Relaxed surfaces of ZnTe (P63mc)

Miller indices refer to the conventional cell with roughly a = 4.3 Å, c = 7.0 Å. A slab's termination, or an adsorbate's site, needn't be the most stable one. Unless it was free, the lattice is the bulk crystal's, which may come from another functional.

A (11-20) slab with O added as an adsorbate (1 O, 8 Te and 8 Zn atoms), relaxed in r2SCAN+rVV10 with the first 8 atoms held:
17
Lattice="7.0654 0 0 0 7.4266 0 0 0 20.6916" pbc="T T F"
Te 6.183 2.373 5.685
Te 2.651 5.054 5.685
Zn 3.782 2.877 6.431
Zn 0.249 4.55 6.431
Zn 7.001 1.292 7.916
Zn 3.468 6.134 7.916
Te 2.601 1.228 8.056
Te 6.134 6.198 8.056
Te 2.538 4.943 10.116
Te 6.171 2.428 10.153
Zn 3.492 2.435 10.258
Zn 6.947 4.983 10.262
Zn 3.673 6.547 11.801
Zn 0.412 1.131 11.999
Te 2.886 1.432 12.563
Te 5.946 5.639 12.598
O 6.74 7.31 13.145

A (11-20) slab (8 Te and 8 Zn atoms), relaxed in r2SCAN+rVV10 with the first 8 atoms held:
16
Lattice="7.0654 0 0 0 7.4266 0 0 0 20.6916" pbc="T T F"
Te 6.183 2.373 5.685
Te 2.651 5.054 5.685
Zn 3.782 2.877 6.431
Zn 0.249 4.55 6.431
Zn 7.001 1.292 7.916
Zn 3.468 6.134 7.916
Te 2.601 1.228 8.056
Te 6.134 6.198 8.056
Te 6.136 2.484 10.136
Te 2.603 4.942 10.135
Zn 3.47 2.422 10.274
Zn 7.004 5.005 10.273
Zn 0.253 0.835 11.758
Zn 3.785 6.593 11.758
Te 2.653 1.342 12.505
Te 6.186 6.086 12.504

A (11-20) slab with S added as an adsorbate (1 S, 8 Te and 8 Zn atoms), relaxed in r2SCAN+rVV10 with the first 8 atoms held:
17
Lattice="7.0654 0 0 0 7.4266 0 0 0 20.6916" pbc="T T F"
Te 6.183 2.373 5.685
Te 2.651 5.054 5.685
Zn 3.782 2.877 6.431
Zn 0.249 4.55 6.431
Zn 7.001 1.292 7.916
Zn 3.468 6.134 7.916
Te 2.601 1.228 8.056
Te 6.134 6.198 8.056
Te 6.181 2.532 10.115
Te 2.58 4.951 10.137
Zn 3.529 2.467 10.189
Zn 6.966 5.091 10.318
Zn 3.829 6.428 11.83
Zn 6.011 1.203 12.358
Te 2.748 1.306 12.449
Te 6.238 6.075 12.606
S 4.558 2.215 13.754

A (11-20) slab (8 Te and 8 Zn atoms), relaxed in r2SCAN+rVV10 with the first 8 atoms held:
16
Lattice="7.0654 0 0 0 7.4266 0 0 0 20.6916" pbc="T T F"
Te 6.183 2.373 5.685
Te 2.651 5.054 5.685
Zn 3.782 2.877 6.431
Zn 0.249 4.55 6.431
Zn 7.001 1.292 7.916
Zn 3.468 6.134 7.916
Te 2.601 1.228 8.056
Te 6.134 6.198 8.056
Te 6.169 2.566 10.081
Te 2.554 4.938 10.117
Zn 3.476 2.45 10.22
Zn 6.973 5.114 10.321
Zn 3.722 6.397 11.856
Zn 5.598 1.023 12.063
Te 3.042 1.362 12.572
Te 6.184 6.013 12.616
